Relaxed crystal structures

BaAg2MnO6 (P4/nmm), relaxed in r2SCAN:
{"group": "P4/nmm", "origin": 2, "cell": {"a": 6.241, "c": 7.294}, "sites": [["Ag", "4d", 0, 0, 0], ["Ba", "2b", 0.75, 0.25, 0.5], ["Mn", "2c", 0.25, 0.25, 0.3142], ["O", "2c", 0.25, 0.25, -0.0008], ["O", "2c", 0.25, 0.25, 0.5336], ["O", "8j", 0.0461, 0.0461, 0.2712]]}

BaAg2MnO6 (Pnma), relaxed in r2SCAN:
{"group": "Pnma", "cell": {"a": 12.587, "b": 5.583, "c": 8.685}, "sites": [["Ba", "4c", 0.129, 0.25, 0.0116], ["Ag", "4c", 0.0764, 0.75, 0.6739], ["Ag", "4c", 0.0638, 0.75, 0.3186], ["Mn", "4c", 0.197, 0.25, 0.4581], ["O", "8d", -0.0076, -0.0015, 0.1884], ["O", "8d", 0.126, 0.5118, 0.4862], ["O", "4c", 0.3023, 0.25, 0.5683], ["O", "4c", 0.2365, 0.25, 0.2775]]}

BaAg2MnO6 (P21), relaxed in r2SCAN:
{"group": "P2_1", "cell": {"a": 5.819, "b": 8.997, "c": 17.223, "beta": 86.75}, "sites": [["Ba", "2a", 0.0245, 0.182, -0.0341], ["Ba", "2a", 0.4292, 0.3184, 0.1814], ["Ba", "2a", 0.414, 0.8248, 0.2259], ["Mn", "2a", 0.4945, 0.9267, 0.0236], ["Mn", "2a", -0.0459, 0.066, 0.1877], ["Mn", "2a", -0.0503, 0.5698, 0.2358], ["O", "2a", 0.463, 0.069, 0.0817], ["O", "2a", 0.4956, 0.7713, 0.0736], ["O", "2a", 0.7388, 0.9288, -0.0291], ["O", "2a", 0.2768, 0.9196, -0.0334], ["O", "2a", -0.0088, 0.9053, 0.144], ["O", "2a", -0.0089, 0.2014, 0.1252], ["O", "2a", 0.1517, 0.0828, 0.2515], ["O", "2a", -0.3012, 0.0764, 0.2317], ["O", "2a", -0.0235, 0.4129, 0.2819], ["O", "2a", -0.0311, 0.7084, 0.2978], ["O", "2a", 0.1698, 0.5843, 0.1713], ["O", "2a", -0.2922, 0.5782, 0.1914], ["Ag", "2a", 0.6064, 0.8, 0.4196], ["Ag", "2a", 0.6178, 0.1341, 0.4045], ["Ag", "2a", 0.6182, 0.4682, 0.4075], ["Ag", "2a", 0.1073, 0.6373, 0.4215], ["Ag", "2a", 0.1016, 0.9697, 0.4153], ["Ag", "2a", 0.1214, 0.3001, 0.3973], ["O", "2a", 0.438, 0.6387, 0.3638], ["O", "2a", 0.4359, 0.96, 0.3654], ["O", "2a", 0.4621, 0.3036, 0.3485], ["O", "2a", 0.7654, 0.6295, 0.4726], ["O", "2a", 0.7672, 0.974, 0.4694], ["O", "2a", 0.7911, 0.2987, 0.4558]]}

BaAg2MnO6 (P1), relaxed in r2SCAN:
{"group": "P1", "cell": {"a": 7.324, "b": 5.508, "c": 29.54, "alpha": 82.62, "beta": 86.52, "gamma": 90.03}, "sites": [["Ba", "1a", -0.11, 0.602, 0.2159], ["Ba", "1a", -0.4448, 0.0284, 0.3264], ["Ba", "1a", 0.0532, 0.4879, 0.3662], ["Ba", "1a", -0.6766, -0.0752, 0.4842], ["Ba", "1a", -0.1861, 0.402, 0.523], ["Ba", "1a", -0.5147, -0.1606, 0.6409], ["Ba", "1a", -0.0316, 0.2991, 0.6808], ["Ba", "1a", -0.7509, -0.2743, 0.791], ["Mn", "1a", -0.5709, 0.6028, 0.2529], ["Mn", "1a", 0.0123, 0.0781, 0.2841], ["Mn", "1a", -0.5069, 0.4912, 0.4103], ["Mn", "1a", -0.1227, -0.0361, 0.4415], ["Mn", "1a", -0.6535, 0.3637, 0.5657], ["Mn", "1a", -0.0529, -0.164, 0.5971], ["Mn", "1a", -0.5942, 0.2486, 0.7231], ["Mn", "1a", -0.1951, -0.2771, 0.7546], ["O", "1a", -0.6184, 0.5732, 0.3079], ["O", "1a", 0.0403, 0.1448, 0.2265], ["O", "1a", -0.4625, 0.4652, 0.464], ["O", "1a", -0.1703, 0.0196, 0.3883], ["O", "1a", -0.7553, 0.6683, 0.224], ["O", "1a", 0.1961, 0.0933, 0.3126], ["O", "1a", -0.321, 0.5359, 0.3777], ["O", "1a", -0.2984, -0.0531, 0.4782], ["O", "1a", -0.4282, 0.8438, 0.2407], ["O", "1a", -0.4569, 0.3632, 0.2383], ["O", "1a", -0.1281, 0.2971, 0.2981], ["O", "1a", -0.0924, -0.1886, 0.2971], ["O", "1a", -0.6418, 0.7274, 0.3999], ["O", "1a", -0.6172, 0.246, 0.4003], ["O", "1a", 0.0109, 0.189, 0.4518], ["O", "1a", -0.0079, -0.2933, 0.4491], ["O", "1a", -0.7274, 0.3081, 0.6189], ["O", "1a", 0.0187, -0.1376, 0.5435], ["O", "1a", -0.593, 0.1804, 0.7806], ["O", "1a", -0.2173, -0.2488, 0.6996], ["O", "1a", -0.811, 0.3812, 0.529], ["O", "1a", 0.1162, -0.2087, 0.6299], ["O", "1a", -0.3974, 0.2331, 0.6943], ["O", "1a", -0.3924, -0.3432, 0.7839], ["O", "1a", -0.5346, 0.6208, 0.5582], ["O", "1a", -0.5151, 0.1384, 0.5554], ["O", "1a", -0.1683, 0.081, 0.6071], ["O", "1a", -0.1929, -0.4004, 0.6073], ["O", "1a", -0.6925, 0.5155, 0.7103], ["O", "1a", -0.729, 0.0305, 0.7091], ["O", "1a", -0.0883, -0.0367, 0.7689], ["O", "1a", -0.0576, -0.5169, 0.7666], ["Ag", "1a", 0.0224, -0.0945, 0.0064], ["Ag", "1a", 0.5122, -0.0834, 0.0014], ["Ag", "1a", 0.258, 0.4059, 0.0038], ["Ag", "1a", 0.7778, 0.4192, 0.0044], ["Ag", "1a", -0.015, 0.2082, 0.0996], ["Ag", "1a", 0.4958, 0.2099, 0.0908], ["Ag", "1a", 0.2477, -0.3032, 0.0981], ["Ag", "1a", 0.7387, -0.2857, 0.0968], ["Ag", "1a", 0.0407, -0.3871, -0.0904], ["Ag", "1a", 0.5387, -0.3743, -0.0885], ["Ag", "1a", -0.2078, 0.1148, -0.0828], ["Ag", "1a", 0.2806, 0.117, -0.0919], ["Ag", "1a", 0.6423, 0.1297, 0.1819], ["Ag", "1a", 0.2456, 0.0375, 0.1815], ["Ag", "1a", -0.0195, 0.1976, -0.1746], ["Ag", "1a", 0.5845, 0.2881, -0.173], ["O", "1a", 0.1582, 0.0113, 0.0624], ["O", "1a", 0.6734, 0.0205, 0.0538], ["O", "1a", 0.0893, 0.5099, 0.0603], ["O", "1a", 0.5914, 0.5281, 0.0557], ["O", "1a", -0.1222, -0.2014, -0.0485], ["O", "1a", 0.357, -0.1876, -0.052], ["O", "1a", -0.041, 0.3056, -0.0476], ["O", "1a", 0.4287, 0.3116, -0.0527], ["O", "1a", -0.1848, 0.4082, 0.1366], ["O", "1a", 0.3299, 0.3803, 0.1326], ["O", "1a", -0.135, -0.0831, 0.1384], ["O", "1a", 0.4167, -0.1028, 0.131], ["O", "1a", 0.1871, 0.4099, -0.1317], ["O", "1a", 0.7255, 0.428, -0.1216], ["O", "1a", 0.1338, -0.0807, -0.1302], ["O", "1a", 0.6384, -0.0563, -0.123]]}

BaAg2MnO6 (C2/m), relaxed in r2SCAN:
{"group": "C2/m", "cell": {"a": 5.679, "b": 8.828, "c": 6.287, "beta": 106.12}, "sites": [["Mn", "2a", 0, 0, 0], ["Ba", "2d", 0.5, 0, 0.5], ["Ag", "4g", 0, 0.3255, 0], ["O", "8j", 0.1624, 0.1524, 0.1927], ["O", "4i", -0.2718, 0, 0.1541]]}

BaAg2MnO6 (P21/m), relaxed in r2SCAN:
{"group": "P2_1/m", "cell": {"a": 5.963, "b": 5.777, "c": 9.79, "beta": 83.16}, "sites": [["Mn", "2e", -0.0023, 0.25, -0.0084], ["Ag", "2b", 0.5, 0, 0], ["Ag", "2e", 0.4958, 0.25, 0.5112], ["Ba", "2e", 0.0245, 0.25, 0.3272], ["O", "4f", -0.0942, 0.0069, 0.1178], ["O", "2e", 0.283, 0.25, 0.072], ["O", "2e", -0.2874, 0.25, -0.0803], ["O", "4f", 0.2732, -0.0012, 0.4928]]}

BaAg2MnO6 (P-1), relaxed in r2SCAN:
{"group": "P-1", "cell": {"a": 5.713, "b": 5.574, "c": 5, "alpha": 90.48, "beta": 80.07, "gamma": 69.58}, "sites": [["Mn", "1a", 0, 0, 0], ["Ag", "1d", 0.5, 0, 0], ["Ag", "1c", 0, 0.5, 0], ["Ba", "1h", 0.5, 0.5, 0.5], ["O", "2i", -0.0176, 0.2456, 0.2726], ["O", "2i", -0.22, -0.1617, 0.216], ["O", "2i", 0.3087, -0.2364, 0.0734]]}

BaAg2MnO6 (P-1), relaxed in r2SCAN:
{"group": "P-1", "cell": {"a": 5.714, "b": 7.316, "c": 14.003, "alpha": 91.05, "beta": 96.53, "gamma": 90.4}, "sites": [["Ag", "2i", 0.0317, 0.3557, 0.1135], ["Ag", "2i", 0.065, 0.8944, 0.2385], ["Ag", "2i", 0.2418, 0.9982, 0.001], ["Ag", "2i", 0.4453, 0.8392, 0.8134], ["Ba", "2i", 0.1211, 0.4184, 0.3741], ["Ba", "2i", 0.4527, 0.3477, 0.8255], ["Mn", "2i", 0.1421, 0.1374, 0.5578], ["Mn", "2i", 0.3617, 0.8572, 0.4473], ["O", "2i", 0.1101, 0.0338, 0.4264], ["O", "2i", 0.1123, 0.7097, 0.4818], ["O", "2i", 0.1611, 0.2216, 0.6839], ["O", "2i", 0.1901, 0.6535, 0.7834], ["O", "2i", 0.2138, 0.0229, 0.8544], ["O", "2i", 0.2448, 0.4047, 0.0078], ["O", "2i", 0.2445, 0.5896, 0.9889], ["O", "2i", 0.301, 0.9721, 0.1475], ["O", "2i", 0.3155, 0.3441, 0.2144], ["O", "2i", 0.3188, 0.7691, 0.3192], ["O", "2i", 0.3809, 0.2963, 0.5317], ["O", "2i", 0.4002, 0.9672, 0.5748]]}

BaAg2MnO6 (P-1), relaxed in r2SCAN+U:
{"group": "P-1", "cell": {"a": 5.729, "b": 7.322, "c": 13.994, "alpha": 90.93, "beta": 96.53, "gamma": 90.3}, "sites": [["Ag", "2i", 0.032, 0.3551, 0.1134], ["Ag", "2i", 0.0652, 0.8937, 0.2382], ["Ag", "2i", 0.2416, 0.9984, 0.0011], ["Ag", "2i", 0.4453, 0.8399, 0.8134], ["Ba", "2i", 0.1209, 0.419, 0.3739], ["Ba", "2i", 0.4524, 0.3484, 0.8253], ["Mn", "2i", 0.1415, 0.1371, 0.5577], ["Mn", "2i", 0.3618, 0.8575, 0.4476], ["O", "2i", 0.1108, 0.0346, 0.4264], ["O", "2i", 0.1126, 0.7093, 0.4819], ["O", "2i", 0.1604, 0.2226, 0.6847], ["O", "2i", 0.1902, 0.655, 0.7837], ["O", "2i", 0.2136, 0.0235, 0.8544], ["O", "2i", 0.2452, 0.4055, 0.0081], ["O", "2i", 0.2436, 0.5903, 0.9893], ["O", "2i", 0.3011, 0.9719, 0.1476], ["O", "2i", 0.3157, 0.3434, 0.2143], ["O", "2i", 0.3188, 0.7682, 0.3186], ["O", "2i", 0.3801, 0.2978, 0.5319], ["O", "2i", 0.4009, 0.9668, 0.5753]]}

Ag2O3 (Fdd2), no spin, relaxed in r2SCAN:
{"group": "Fdd2", "cell": {"a": 12.902, "b": 10.495, "c": 3.695}, "sites": [["Ag", "16b", 0.0465, 0.1325, 0], ["O", "16b", 0.1677, 0.0173, 0.1302], ["O", "8a", 0, 0, 0.6636]]}
